Relaxed structures from a DFT study of the Si vacancy at the C core of the basal 90° Shockley partial in SiC (P63mc)

They can include metastable forms and reference structures, such as a clean host or a free molecule. Learned potentials proposed many of the starting structures, and made any amorphous part.

The defect in the dipole's cell (C448Si447, charge +1, net moment 1 μB), relaxed in r2SCAN:
895
Lattice="19.5304 -20.1947 -1.4829 17.7455 20.1947 1.5496 0 0 12.3107" pbc="T T T"
Si 5.242 -2.305 -0.062
C 19.098 -17.973 -0.021
Si 20.897 -17.352 -0.016
C 20.984 -15.458 0.003
C 15.688 -15.422 -0.009
Si 17.463 -14.802 0
Si 22.778 -14.837 0.009
C 17.5 -12.908 0.018
C 22.817 -12.932 0.03
Si 15.738 -12.274 0.016
Si 21.044 -12.292 0.028
Si 26.392 -12.328 0.048
C 10.429 -10.4 0.019
C 15.737 -10.393 0.031
C 21.054 -10.396 0.043
Si 13.966 -9.775 0.028
Si 19.275 -9.763 0.041
C 8.651 -7.928 -0.002
C 13.944 -7.894 0.042
Si 10.421 -7.342 0.032
C 10.422 -5.474 0.041
C 31.807 -5.32 0.03
Si 6.933 -4.805 -0.017
Si 28.177 -4.578 0.038
C 33.726 -2.813 -0.001
C 28.166 -2.603 0.003
Si 31.959 -2.15 -0.018
C 26.401 -10.409 0.054
Si 24.621 -9.757 0.052
C 19.252 -7.865 0.057
C 24.616 -7.838 0.065
C 29.97 -7.831 0.053
Si 15.702 -7.258 0.053
Si 21.026 -7.234 0.064
Si 26.399 -7.183 0.067
C 15.649 -5.374 0.074
C 20.97 -5.342 0.083
C 26.382 -5.261 0.081
Si 12.154 -4.808 0.063
Si 17.4 -4.728 0.082
Si 22.74 -4.695 0.093
C 7.008 -2.907 0.05
C 12.049 -2.923 0.128
C 17.283 -2.835 0.104
C 22.623 -2.8 0.122
Si 10.271 -2.392 0.149
Si 15.494 -2.217 0.109
Si 20.798 -2.187 0.113
Si 26.225 -2.075 0.132
C 15.277 -0.333 0.137
C 20.582 -0.303 0.132
Si 18.78 0.324 0.119
C 10.051 -0.498 0.227
Si 13.463 0.283 0.166
Si 24.05 0.372 0.192
C 25.842 -0.218 0.3
C 7.565 -0.835 1.28
C 29.615 -0.193 1.306
C 7.364 -2.201 1.384
Si 31.404 0.388 1.43
Si 6.802 2.71 1.449
Si 18.241 -17.335 1.52
C 23.658 -15.481 1.546
C 18.328 -15.443 1.537
Si 14.833 -14.773 1.533
Si 20.111 -14.816 1.545
Si 7.785 -7.317 1.528
C 7.816 -5.429 1.502
C 4.378 -2.905 1.48
C 30.992 -2.76 1.534
Si 2.664 -2.223 1.476
Si 34.656 -2.187 1.534
Si 29.203 -2.051 1.503
C 2.844 -0.327 1.466
C 34.865 -0.293 1.498
Si 4.649 0.283 1.456
Si 36.665 0.33 1.516
C 4.937 2.161 1.457
C 31.583 2.278 1.503
Si 33.357 2.883 1.519
Si 28.166 3.027 1.526
C 6.833 4.635 1.495
C 28.179 4.877 1.541
Si 29.949 5.457 1.541
Si 10.429 10.432 1.544
C 15.796 12.307 1.532
C 21.102 12.289 1.537
Si 17.578 12.928 1.53
Si 22.872 12.9 1.535
Si 12.238 12.971 1.53
C 17.634 14.82 1.511
C 22.91 14.78 1.519
Si 19.42 15.445 1.507
Si 14.091 15.483 1.508
C 19.533 17.341 1.481
Si 17.791 17.992 1.48
C 25.493 -12.964 1.579
C 14.857 -12.889 1.552
C 20.153 -12.917 1.563
Si 13.092 -12.265 1.55
Si 18.385 -12.285 1.561
Si 23.716 -12.306 1.573
C 13.088 -10.395 1.563
C 18.39 -10.395 1.576
C 23.728 -10.399 1.587
Si 11.315 -9.794 1.559
Si 16.617 -9.764 1.574
Si 21.945 -9.761 1.586
Si 27.291 -9.756 1.596
C 11.304 -7.925 1.565
C 16.591 -7.874 1.59
C 21.929 -7.856 1.601
C 27.295 -7.826 1.602
Si 13.061 -7.291 1.581
Si 18.356 -7.244 1.598
Si 23.708 -7.215 1.607
Si 29.077 -7.176 1.591
C 13.024 -5.413 1.602
C 18.298 -5.355 1.618
C 23.666 -5.314 1.626
C 29.089 -5.24 1.578
Si 9.566 -4.828 1.551
Si 14.762 -4.749 1.614
Si 20.058 -4.715 1.626
Si 30.919 -4.662 1.566
Si 25.446 -4.648 1.63
C 14.651 -2.855 1.642
C 19.937 -2.821 1.649
Si 12.878 -2.244 1.648
Si 18.132 -2.201 1.646
C 10.531 2.097 1.633
C 15.949 2.203 1.638
C 21.255 2.232 1.64
C 26.431 2.395 1.637
Si 12.325 2.774 1.635
Si 17.712 2.84 1.631
Si 22.992 2.881 1.642
C 12.249 4.671 1.596
C 17.622 4.727 1.605
C 22.926 4.767 1.608
Si 8.634 5.271 1.556
Si 14.032 5.333 1.597
Si 19.386 5.368 1.603
Si 24.667 5.439 1.594
C 8.64 7.204 1.553
C 13.997 7.238 1.575
C 19.344 7.261 1.581
C 24.647 7.312 1.575
C 29.954 7.329 1.558
Si 12.208 7.862 1.568
Si 17.562 7.88 1.576
Si 22.873 7.903 1.578
Si 28.181 7.932 1.56
C 12.207 9.774 1.551
C 17.551 9.77 1.557
C 22.861 9.779 1.563
Si 15.775 10.406 1.551
Si 21.09 10.402 1.556
Si 26.399 10.395 1.56
C 25.352 -2.747 1.667
Si 23.489 -2.157 1.666
C 12.572 -0.375 1.728
C 17.929 -0.316 1.66
C 23.222 -0.278 1.717
Si 16.121 0.312 1.668
Si 21.425 0.34 1.676
Si 10.697 0.209 1.784
Si 26.623 0.549 1.882
C 7.035 -2.901 2.785
Si 7.251 0.163 2.841
Si 28.829 0.553 2.809
Si 6.93 -4.795 2.99
Si 5.277 -2.248 2.98
C 5.443 -0.361 3.002
C 32.228 -0.262 2.983
Si 2.019 0.318 3.007
Si 34.025 0.349 3.033
C 7.653 2.052 2.986
C 2.232 2.207 3.007
C 29.007 2.4 3.044
Si 4.05 2.82 3.004
Si 30.766 2.948 3.049
Si 5.935 5.31 3.037
Si 16.767 15.462 3.047
C 16.881 17.36 3.026
C 19.097 -17.972 3.061
Si 20.895 -17.347 3.067
C 20.984 -15.455 3.083
C 15.689 -15.422 3.069
Si 17.463 -14.802 3.078
Si 22.778 -14.833 3.09
C 17.5 -12.907 3.096
C 22.817 -12.929 3.109
Si 15.738 -12.274 3.094
Si 21.044 -12.291 3.106
Si 26.391 -12.327 3.126
C 10.428 -10.399 3.094
C 15.737 -10.393 3.108
C 21.054 -10.396 3.121
C 26.4 -10.408 3.132
Si 13.965 -9.773 3.105
Si 19.275 -9.762 3.119
Si 24.62 -9.756 3.13
C 8.65 -7.923 3.072
C 13.942 -7.892 3.119
C 19.252 -7.865 3.135
C 24.616 -7.838 3.143
C 29.97 -7.831 3.131
Si 10.415 -7.326 3.087
Si 15.701 -7.257 3.13
Si 21.025 -7.234 3.142
Si 26.399 -7.184 3.145
C 10.407 -5.441 3.1
C 31.807 -5.32 3.108
Si 12.152 -4.809 3.142
Si 28.177 -4.579 3.115
C 33.726 -2.813 3.079
C 28.166 -2.603 3.081
Si 31.958 -2.15 3.06
C 34.201 2.24 3.057
Si 9.533 2.666 3.127
C 9.525 4.602 3.113
C 14.943 4.708 3.141
C 20.282 4.741 3.146
C 25.548 4.84 3.134
C 30.812 4.823 3.075
Si 11.322 5.286 3.125
Si 16.717 5.354 3.139
Si 22.036 5.387 3.142
Si 27.302 5.475 3.09
C 11.312 7.21 3.107
C 16.675 7.251 3.117
C 22 7.275 3.119
C 27.297 7.339 3.097
Si 9.532 7.855 3.093
Si 14.888 7.871 3.112
Si 20.223 7.887 3.116
Si 25.523 7.924 3.109
C 9.537 9.779 3.083
C 14.882 9.77 3.093
C 20.209 9.772 3.097
C 25.515 9.79 3.101
Si 13.104 10.413 3.087
Si 18.437 10.402 3.092
Si 23.745 10.404 3.095
C 13.123 12.325 3.072
C 18.453 12.296 3.073
C 23.755 12.289 3.077
Si 14.914 12.942 3.068
Si 20.226 12.914 3.071
C 14.967 14.838 3.05
C 20.271 14.798 3.052
Si 22.041 15.41 3.052
C 15.646 -5.371 3.151
C 20.97 -5.341 3.161
C 26.382 -5.261 3.158
Si 17.397 -4.727 3.159
Si 22.74 -4.695 3.17
C 12.074 -2.923 3.168
C 17.277 -2.834 3.181
C 22.623 -2.8 3.2
Si 15.485 -2.215 3.184
Si 20.798 -2.187 3.191
Si 26.225 -2.075 3.209
C 15.254 -0.332 3.209
C 20.582 -0.303 3.21
Si 13.427 0.281 3.245
Si 18.78 0.324 3.196
C 13.256 2.169 3.183
C 18.614 2.216 3.174
C 23.87 2.264 3.187
Si 15.032 2.819 3.171
Si 20.365 2.854 3.173
Si 25.572 2.977 3.173
Si 10.346 -2.356 3.262
Si 24.051 0.372 3.27
C 9.822 -0.561 3.433
C 25.843 -0.218 3.377
C 8.258 -0.551 4.175
Si 7.866 -2.368 4.434
C 29.615 -0.193 4.383
C 4.43 -2.884 4.538
Si 2.69 -2.219 4.549
C 2.865 -0.323 4.546
Si 4.662 0.298 4.534
Si 31.404 0.388 4.508
C 4.915 2.181 4.548
Si 6.76 2.754 4.536
C 17.968 19.888 4.549
Si 18.241 -17.333 4.601
C 23.657 -15.476 4.63
C 18.328 -15.441 4.616
Si 14.832 -14.772 4.61
Si 20.111 -14.815 4.625
C 14.856 -12.888 4.629
C 20.153 -12.916 4.642
Si 13.091 -12.263 4.627
Si 18.385 -12.284 4.639
C 13.085 -10.392 4.64
Si 11.311 -9.788 4.632
C 11.295 -7.914 4.633
Si 7.758 -7.323 4.6
C 7.768 -5.451 4.564
Si 30.919 -4.662 4.644
C 30.992 -2.76 4.612
Si 34.654 -2.187 4.615
Si 29.203 -2.051 4.581
C 34.862 -0.293 4.581
Si 36.659 0.332 4.603
C 31.583 2.278 4.581
Si 33.357 2.883 4.598
Si 28.166 3.027 4.604
C 6.819 4.66 4.58
C 28.179 4.877 4.618
Si 8.627 5.273 4.636
Si 29.949 5.458 4.618
C 8.639 7.205 4.632
C 29.954 7.33 4.636
Si 12.205 7.858 4.644
Si 28.181 7.933 4.637
C 12.206 9.772 4.627
C 17.551 9.77 4.634
C 22.861 9.78 4.635
Si 10.429 10.432 4.622
Si 15.775 10.405 4.628
Si 21.091 10.403 4.632
Si 26.399 10.398 4.637
C 15.795 12.307 4.61
C 21.104 12.291 4.611
Si 17.578 12.928 4.608
Si 22.875 12.9 4.612
Si 12.238 12.971 4.608
C 17.632 14.82 4.591
C 22.915 14.778 4.585
Si 19.418 15.446 4.588
Si 14.091 15.483 4.586
C 19.526 17.342 4.571
Si 17.785 17.992 4.567
C 25.491 -12.958 4.661
Si 23.715 -12.304 4.654
C 18.39 -10.394 4.654
C 23.727 -10.398 4.666
Si 16.616 -9.764 4.651
Si 21.945 -9.76 4.664
Si 27.291 -9.757 4.675
C 16.589 -7.873 4.667
C 21.929 -7.855 4.678
C 27.294 -7.827 4.68
Si 13.056 -7.29 4.657
Si 18.356 -7.244 4.675
Si 23.708 -7.215 4.685
Si 29.077 -7.176 4.669
C 13.017 -5.413 4.679
C 18.297 -5.355 4.695
C 23.666 -5.314 4.703
C 29.089 -5.24 4.656
Si 9.533 -4.902 4.658
Si 14.756 -4.75 4.692
Si 20.057 -4.715 4.703
Si 25.446 -4.648 4.708
C 9.536 -3.072 4.699
C 14.642 -2.856 4.716
C 19.936 -2.821 4.726
C 25.352 -2.747 4.745
Si 12.865 -2.25 4.744
Si 18.13 -2.2 4.722
Si 23.49 -2.157 4.743
C 17.925 -0.315 4.734
Si 16.113 0.311 4.739
C 10.504 2.069 4.702
C 15.947 2.201 4.713
C 21.256 2.232 4.717
C 26.431 2.395 4.714
Si 12.308 2.764 4.706
Si 17.711 2.839 4.708
Si 22.992 2.881 4.719
C 12.239 4.663 4.673
C 17.622 4.727 4.682
C 22.926 4.767 4.685
Si 14.026 5.328 4.673
Si 19.386 5.368 4.68
Si 24.667 5.439 4.671
C 13.994 7.235 4.652
C 19.343 7.261 4.658
C 24.647 7.312 4.651
Si 17.562 7.88 4.653
Si 22.873 7.904 4.653
C 12.556 -0.379 4.804
C 23.223 -0.278 4.794
Si 21.426 0.34 4.752
Si 10.679 0.179 4.917
Si 26.623 0.549 4.959
Si 7.467 0.209 5.848
Si 28.829 0.553 5.886
C 7.006 -2.967 6.025
C 5.595 -0.36 6.001
C 19.099 -17.971 6.14
Si 20.898 -17.347 6.148
C 15.688 -15.421 6.147
C 8.641 -7.927 6.147
Si 6.924 -4.839 6.105
Si 5.319 -2.25 6.064
Si 31.958 -2.15 6.139
C 32.227 -0.262 6.062
Si 2.037 0.319 6.083
Si 34.023 0.35 6.113
C 7.681 2.096 6.059
C 2.231 2.209 6.09
C 34.201 2.24 6.136
C 29.007 2.401 6.121
Si 4.045 2.827 6.09
Si 30.765 2.948 6.126
Si 5.931 5.321 6.125
C 13.123 12.325 6.149
C 18.456 12.299 6.149
Si 14.915 12.942 6.146
Si 20.231 12.917 6.147
C 14.967 14.838 6.129
C 20.284 14.805 6.127
Si 22.062 15.419 6.122
Si 16.767 15.462 6.127
C 16.879 17.359 6.109
C 20.985 -15.454 6.163
Si 17.462 -14.801 6.156
Si 22.78 -14.834 6.173
C 17.499 -12.907 6.174
C 22.818 -12.93 6.19
Si 15.737 -12.273 6.171
Si 21.044 -12.291 6.185
Si 26.392 -12.329 6.208
C 10.428 -10.396 6.17
C 15.736 -10.392 6.186
C 21.054 -10.396 6.199
C 26.4 -10.409 6.211
Si 13.964 -9.773 6.183
Si 19.275 -9.762 6.196
Si 24.621 -9.757 6.208
C 13.939 -7.893 6.195
C 19.252 -7.865 6.212
C 24.616 -7.838 6.221
C 29.97 -7.831 6.208
Si 10.415 -7.343 6.178
Si 15.698 -7.258 6.207
Si 21.025 -7.234 6.22
Si 26.399 -7.183 6.223
C 10.404 -5.491 6.193
C 15.644 -5.372 6.227
C 20.97 -5.342 6.238
C 26.382 -5.261 6.236
C 31.807 -5.32 6.186
Si 12.137 -4.815 6.223
Si 17.395 -4.728 6.236
Si 22.74 -4.695 6.248
Si 28.177 -4.579 6.193
C 33.725 -2.813 6.158
C 28.166 -2.603 6.158
C 18.615 2.216 6.249
Si 9.544 2.682 6.207
Si 15.029 2.818 6.245
Si 20.366 2.854 6.25
C 9.533 4.613 6.19
C 14.942 4.707 6.217
C 20.282 4.741 6.223
C 25.548 4.841 6.211
C 30.812 4.823 6.152
Si 11.325 5.29 6.204
Si 16.717 5.354 6.216
Si 22.036 5.387 6.219
Si 27.302 5.475 6.167
C 11.314 7.212 6.185
C 16.675 7.251 6.195
C 22.001 7.275 6.195
C 27.297 7.339 6.174
Si 9.533 7.856 6.171
Si 14.887 7.871 6.188
Si 20.223 7.887 6.193
Si 25.523 7.924 6.186
C 9.537 9.779 6.161
C 14.882 9.769 6.17
C 20.21 9.771 6.173
C 25.514 9.79 6.176
Si 13.104 10.413 6.164
Si 18.438 10.403 6.169
Si 23.739 10.397 6.173
C 23.74 12.273 6.154
C 12.073 -2.93 6.264
C 17.275 -2.835 6.257
C 22.622 -2.8 6.277
Si 10.313 -2.399 6.3
Si 15.482 -2.217 6.263
Si 20.797 -2.187 6.267
Si 26.225 -2.075 6.287
C 15.256 -0.334 6.282
C 20.583 -0.303 6.285
Si 13.429 0.278 6.32
Si 18.782 0.324 6.269
Si 24.05 0.372 6.348
C 13.252 2.166 6.254
C 23.87 2.264 6.265
Si 25.572 2.977 6.251
C 25.843 -0.218 6.455
C 9.891 -0.576 6.568
C 8.307 -0.559 7.26
C 29.614 -0.193 7.461
C 4.436 -2.877 7.617
Si 7.882 -2.384 7.585
Si 2.705 -2.218 7.625
C 2.925 -0.323 7.602
Si 4.756 0.289 7.572
Si 31.402 0.388 7.586
C 4.941 2.176 7.618
Si 6.782 2.758 7.616
C 19.545 17.343 7.643
Si 17.796 17.992 7.642
C 17.981 19.888 7.628
Si 18.24 -17.332 7.677
C 18.327 -15.441 7.693
Si 14.832 -14.773 7.688
Si 20.11 -14.815 7.702
C 25.496 -12.969 7.744
C 14.856 -12.889 7.707
C 20.152 -12.916 7.719
Si 13.092 -12.265 7.705
Si 18.384 -12.284 7.716
Si 23.718 -12.308 7.733
C 13.087 -10.396 7.718
C 18.389 -10.394 7.731
C 23.729 -10.4 7.744
Si 11.313 -9.796 7.713
Si 16.615 -9.764 7.729
Si 21.946 -9.761 7.741
C 11.298 -7.931 7.719
C 16.588 -7.873 7.744
Si 7.759 -7.337 7.685
Si 13.054 -7.295 7.736
Si 29.077 -7.176 7.746
C 7.77 -5.477 7.665
C 29.089 -5.24 7.734
Si 9.534 -4.914 7.74
Si 30.918 -4.662 7.722
C 30.991 -2.76 7.69
Si 34.658 -2.187 7.691
Si 29.203 -2.051 7.658
C 34.865 -0.292 7.658
Si 36.665 0.332 7.679
C 31.582 2.278 7.658
Si 33.356 2.884 7.675
Si 28.166 3.027 7.681
C 6.828 4.662 7.662
C 12.246 4.668 7.749
C 28.179 4.877 7.696
Si 8.634 5.276 7.716
Si 24.667 5.439 7.749
Si 29.948 5.458 7.695
C 8.641 7.207 7.71
C 13.996 7.237 7.73
C 19.344 7.261 7.735
C 24.647 7.312 7.729
C 29.954 7.33 7.713
Si 12.208 7.861 7.721
Si 17.563 7.88 7.73
Si 22.872 7.901 7.731
Si 28.181 7.934 7.714
C 12.207 9.773 7.705
C 17.552 9.771 7.711
C 22.859 9.774 7.714
Si 10.429 10.432 7.699
Si 15.776 10.406 7.705
Si 21.089 10.399 7.71
Si 26.395 10.397 7.713
C 15.797 12.308 7.687
C 21.099 12.286 7.69
Si 17.58 12.929 7.685
Si 22.867 12.891 7.69
Si 12.238 12.971 7.685
C 17.638 14.822 7.667
C 22.904 14.767 7.666
Si 19.427 15.448 7.664
Si 14.091 15.483 7.664
Si 27.292 -9.756 7.752
C 21.93 -7.856 7.756
C 27.295 -7.826 7.758
Si 18.355 -7.244 7.752
Si 23.709 -7.215 7.762
C 13.017 -5.42 7.757
C 18.297 -5.356 7.771
C 23.666 -5.314 7.781
Si 14.755 -4.752 7.77
Si 20.058 -4.716 7.78
Si 25.446 -4.648 7.786
C 9.549 -3.086 7.808
C 14.651 -2.86 7.799
C 19.936 -2.822 7.803
C 25.351 -2.747 7.823
Si 12.871 -2.262 7.817
Si 18.131 -2.202 7.798
Si 23.489 -2.157 7.821
C 17.933 -0.316 7.806
Si 16.129 0.31 7.808
Si 21.425 0.34 7.83
C 10.523 2.075 7.783
C 15.951 2.201 7.785
C 21.255 2.232 7.795
C 26.431 2.396 7.792
Si 12.318 2.768 7.783
Si 17.713 2.84 7.783
Si 22.992 2.881 7.796
C 17.623 4.727 7.759
C 22.926 4.767 7.762
Si 14.03 5.331 7.75
Si 19.387 5.368 7.757
C 12.594 -0.381 7.886
C 23.222 -0.278 7.872
Si 10.726 0.177 8.005
Si 26.622 0.549 8.038
Si 7.514 0.208 8.94
Si 28.828 0.553 8.965
C 5.637 -0.369 9.084
C 32.227 -0.262 9.139
Si 2.064 0.317 9.142
C 7.709 2.09 9.137
C 19.1 -17.972 9.213
Si 20.899 -17.351 9.219
C 20.985 -15.457 9.238
C 15.687 -15.421 9.225
Si 17.462 -14.801 9.234
Si 22.78 -14.838 9.247
Si 15.737 -12.274 9.249
C 8.642 -7.931 9.234
Si 6.926 -4.842 9.199
C 7.009 -2.967 9.171
C 33.725 -2.813 9.233
C 28.165 -2.603 9.236
Si 5.324 -2.257 9.152
Si 31.958 -2.15 9.215
Si 34.023 0.35 9.188
C 2.247 2.206 9.165
C 34.2 2.241 9.213
C 29.007 2.401 9.199
Si 4.069 2.813 9.168
Si 30.765 2.948 9.204
C 4.135 4.708 9.193
C 30.811 4.823 9.23
Si 5.943 5.302 9.213
Si 27.303 5.476 9.245
Si 9.535 7.858 9.249
C 9.538 9.78 9.239
C 14.883 9.771 9.247
Si 13.105 10.414 9.241
Si 18.438 10.403 9.247
C 13.124 12.326 9.226
C 18.456 12.299 9.227
C 23.737 12.265 9.231
Si 14.916 12.942 9.223
Si 20.231 12.917 9.226
C 14.969 14.838 9.205
C 20.285 14.805 9.206
Si 22.064 15.421 9.2
Si 16.77 15.462 9.203
C 16.885 17.359 9.183
C 17.499 -12.907 9.252
C 22.817 -12.932 9.266
Si 21.044 -12.292 9.262
Si 26.393 -12.328 9.285
C 10.428 -10.399 9.252
C 15.736 -10.393 9.264
C 21.054 -10.396 9.276
C 26.401 -10.408 9.288
Si 13.964 -9.774 9.261
Si 19.275 -9.763 9.274
Si 24.622 -9.756 9.286
C 13.941 -7.894 9.274
C 19.252 -7.865 9.289
C 24.616 -7.838 9.298
C 29.971 -7.831 9.286
Si 10.417 -7.349 9.259
Si 15.7 -7.259 9.285
Si 21.025 -7.235 9.297
Si 26.399 -7.183 9.3
C 10.409 -5.498 9.279
C 15.647 -5.374 9.305
C 20.97 -5.342 9.316
C 26.382 -5.261 9.314
C 31.807 -5.32 9.263
Si 12.143 -4.822 9.301
Si 17.398 -4.729 9.314
Si 22.74 -4.695 9.325
Si 28.176 -4.578 9.271
C 12.086 -2.943 9.349
C 17.281 -2.837 9.337
Si 15.49 -2.22 9.34
Si 20.797 -2.187 9.345
Si 18.78 0.324 9.348
C 13.272 2.17 9.326
C 18.613 2.216 9.327
C 23.87 2.264 9.342
Si 9.572 2.686 9.283
Si 15.04 2.823 9.32
Si 20.364 2.854 9.328
Si 25.572 2.977 9.329
C 9.542 4.616 9.269
C 14.948 4.712 9.294
C 20.282 4.741 9.301
C 25.548 4.841 9.289
Si 11.332 5.295 9.28
Si 16.721 5.356 9.293
Si 22.036 5.387 9.297
C 11.316 7.216 9.262
C 16.677 7.253 9.272
C 22 7.274 9.274
C 27.298 7.339 9.252
Si 14.89 7.873 9.265
Si 20.223 7.886 9.271
Si 25.523 7.923 9.264
C 20.209 9.77 9.252
C 25.514 9.788 9.255
Si 23.738 10.392 9.25
C 22.622 -2.8 9.354
Si 10.33 -2.416 9.378
Si 26.225 -2.075 9.365
C 15.293 -0.335 9.352
C 20.582 -0.303 9.364
Si 13.49 0.281 9.375
Si 24.049 0.372 9.425
C 25.842 -0.218 9.533
C 9.963 -0.594 9.637
C 8.425 -0.56 10.313
C 29.614 -0.193 10.539
Si 4.77 0.285 10.642
C 4.421 -2.906 10.686
Si 7.879 -2.356 10.711
Si 2.697 -2.225 10.7
Si 29.203 -2.051 10.736
C 2.918 -0.331 10.674
C 34.868 -0.293 10.731
Si 36.669 0.331 10.748
Si 31.403 0.388 10.663
C 4.968 2.159 10.704
C 31.582 2.278 10.736
Si 6.831 2.688 10.718
C 17.638 14.821 10.745
C 22.906 14.762 10.744
Si 19.426 15.447 10.74
Si 14.091 15.483 10.741
C 19.544 17.343 10.716
Si 17.799 17.992 10.716
C 17.997 19.888 10.696
Si 18.241 -17.334 10.752
C 18.327 -15.442 10.77
Si 14.832 -14.773 10.766
Si 20.11 -14.816 10.778
C 25.494 -12.967 10.815
C 14.857 -12.889 10.785
C 20.152 -12.917 10.796
Si 13.092 -12.265 10.783
Si 18.384 -12.284 10.794
Si 23.717 -12.308 10.808
C 13.087 -10.396 10.796
C 18.39 -10.395 10.809
C 23.728 -10.4 10.82
Si 11.314 -9.795 10.794
Si 16.616 -9.765 10.806
Si 21.946 -9.761 10.819
Si 27.292 -9.756 10.83
C 11.301 -7.926 10.802
C 16.59 -7.874 10.822
C 21.93 -7.856 10.834
C 27.295 -7.826 10.836
Si 7.758 -7.331 10.768
Si 13.059 -7.294 10.816
Si 18.356 -7.245 10.83
Si 23.708 -7.215 10.84
Si 29.077 -7.175 10.824
C 7.767 -5.465 10.759
C 13.025 -5.418 10.837
C 18.298 -5.356 10.85
C 29.089 -5.24 10.811
Si 9.533 -4.913 10.813
Si 14.763 -4.754 10.848
Si 30.919 -4.662 10.799
C 30.992 -2.76 10.767
Si 34.657 -2.187 10.765
Si 33.356 2.884 10.753
Si 28.166 3.027 10.759
C 6.845 4.622 10.754
C 12.257 4.676 10.826
C 17.623 4.728 10.838
C 22.926 4.767 10.84
C 28.179 4.877 10.774
Si 8.64 5.274 10.793
Si 14.037 5.336 10.827
Si 19.387 5.368 10.836
Si 24.667 5.439 10.827
Si 29.948 5.458 10.773
C 8.642 7.206 10.787
C 14 7.24 10.807
C 19.345 7.261 10.814
C 24.647 7.312 10.807
C 29.954 7.33 10.791
Si 12.211 7.864 10.798
Si 17.563 7.881 10.808
Si 22.872 7.9 10.81
Si 28.181 7.932 10.793
C 12.208 9.775 10.782
C 17.552 9.771 10.789
C 22.859 9.774 10.793
Si 10.43 10.433 10.777
Si 15.776 10.406 10.783
Si 21.089 10.398 10.788
Si 26.396 10.394 10.794
C 15.797 12.308 10.765
C 21.098 12.285 10.768
Si 17.58 12.929 10.763
Si 22.868 12.888 10.765
Si 12.238 12.971 10.763
C 23.666 -5.314 10.858
Si 20.058 -4.716 10.858
Si 25.445 -4.648 10.863
C 9.534 -3.09 10.906
C 14.654 -2.863 10.883
C 19.938 -2.822 10.881
C 25.351 -2.747 10.9
Si 12.877 -2.263 10.89
Si 18.133 -2.202 10.877
Si 23.489 -2.157 10.898
C 12.689 -0.381 10.927
C 17.932 -0.316 10.89
C 23.221 -0.278 10.95
Si 16.126 0.311 10.894
Si 21.424 0.34 10.908
C 10.565 2.079 10.854
C 15.95 2.202 10.867
C 21.254 2.232 10.873
C 26.43 2.396 10.87
Si 12.341 2.78 10.855
Si 17.713 2.839 10.863
Si 22.991 2.881 10.874
Si 10.899 0.178 11.007
Si 26.622 0.549 11.115
Si 28.828 0.553 12.042
Si 8.271 0.106 12.131
C 5.314 -0.467 12.224
C 32.228 -0.262 12.216
Si 2.047 0.313 12.219
C 2.24 2.203 12.236
Si 4.06 2.808 12.237
Si 34.025 0.349 12.264
C 7.817 2.014 12.255
C 34.201 2.24 12.29
C 29.007 2.401 12.277
Si 30.765 2.948 12.282
C 9.557 4.631 12.343
C 4.132 4.706 12.263
C 30.811 4.823 12.308
Si 5.941 5.304 12.278
Si 27.302 5.475 12.323
C 11.32 7.22 12.339
C 27.297 7.338 12.331
Si 9.535 7.856 12.326
Si 14.89 7.873 12.344
Si 20.223 7.887 12.35
Si 25.522 7.923 12.343
C 9.538 9.78 12.317
C 14.883 9.771 12.326
C 20.209 9.771 12.331
C 25.513 9.788 12.335
Si 13.105 10.414 12.32
Si 18.437 10.402 12.325
Si 23.738 10.395 12.33
C 13.123 12.325 12.304
C 18.454 12.297 12.306
C 23.738 12.27 12.312
Si 14.915 12.942 12.301
Si 20.229 12.914 12.304
C 14.968 14.838 12.283
C 20.28 14.8 12.285
Si 22.058 15.407 12.273
Si 16.768 15.462 12.279
C 16.882 17.359 12.257
C 13.263 2.171 12.415
C 18.613 2.216 12.407
C 23.87 2.264 12.42
Si 9.613 2.719 12.36
Si 15.037 2.821 12.403
Si 20.365 2.854 12.406
Si 25.571 2.977 12.406
C 14.946 4.711 12.374
C 20.282 4.741 12.38
C 25.548 4.84 12.367
Si 11.342 5.304 12.357
Si 16.72 5.355 12.372
Si 22.036 5.387 12.376
C 16.677 7.252 12.35
C 22.001 7.275 12.353
C 17.985 19.887 13.769
